Relaxed crystal structures

SrVO3 (P4/mbm), relaxed in r2SCAN+U:
{"group": "P4/mbm", "cell": {"a": 5.406, "c": 3.936}, "sites": [["Sr", "2a", 0, 0, 0], ["V", "2c", 0, 0.5, 0.5], ["O", "2d", 0, 0.5, 0], ["O", "4h", 0.2407, 0.7407, 0.5]]}

PrVO3 (P21/c), relaxed in r2SCAN+U:
{"group": "P2_1/c", "cell": {"a": 5.49, "b": 5.575, "c": 9.539, "beta": 124.44}, "sites": [["Pr", "4e", 0.238, 0.0445, 0.7487], ["V", "2a", 0, 0, 0], ["V", "2d", 0.5, 0, 0.5], ["O", "4e", 0.1603, 0.2155, 0.455], ["O", "4e", 0.2483, 0.7122, 0.4587], ["O", "4e", 0.336, 0.0194, 0.2543]]}

YbVO3 (P-1), relaxed in r2SCAN+U:
{"group": "P-1", "cell": {"a": 5.241, "b": 5.525, "c": 7.566, "alpha": 90, "beta": 90.54, "gamma": 90.42}, "sites": [["Yb", "2i", 0.0168, 0.4324, 0.2456], ["Yb", "2i", 0.4791, 0.9338, 0.2499], ["V", "1a", 0, 0, 0], ["V", "1b", 0, 0, 0.5], ["V", "1e", 0.5, 0.5, 0], ["V", "1h", 0.5, 0.5, 0.5], ["O", "2i", 0.1092, 0.9623, 0.7466], ["O", "2i", 0.1903, 0.7036, 0.0563], ["O", "2i", 0.2076, 0.6915, 0.4466], ["O", "2i", 0.3042, 0.2003, 0.0539], ["O", "2i", 0.3039, 0.1996, 0.4448], ["O", "2i", 0.3954, 0.4652, 0.7513]]}

LuVO3 (Pnma), relaxed in r2SCAN+U:
{"group": "Pnma", "cell": {"a": 5.634, "b": 7.479, "c": 5.195}, "sites": [["Lu", "4c", 0.0737, 0.25, 0.4784], ["V", "4a", 0, 0, 0], ["O", "4c", 0.4494, 0.25, 0.6252], ["O", "8d", 0.1864, 0.5617, 0.6912]]}
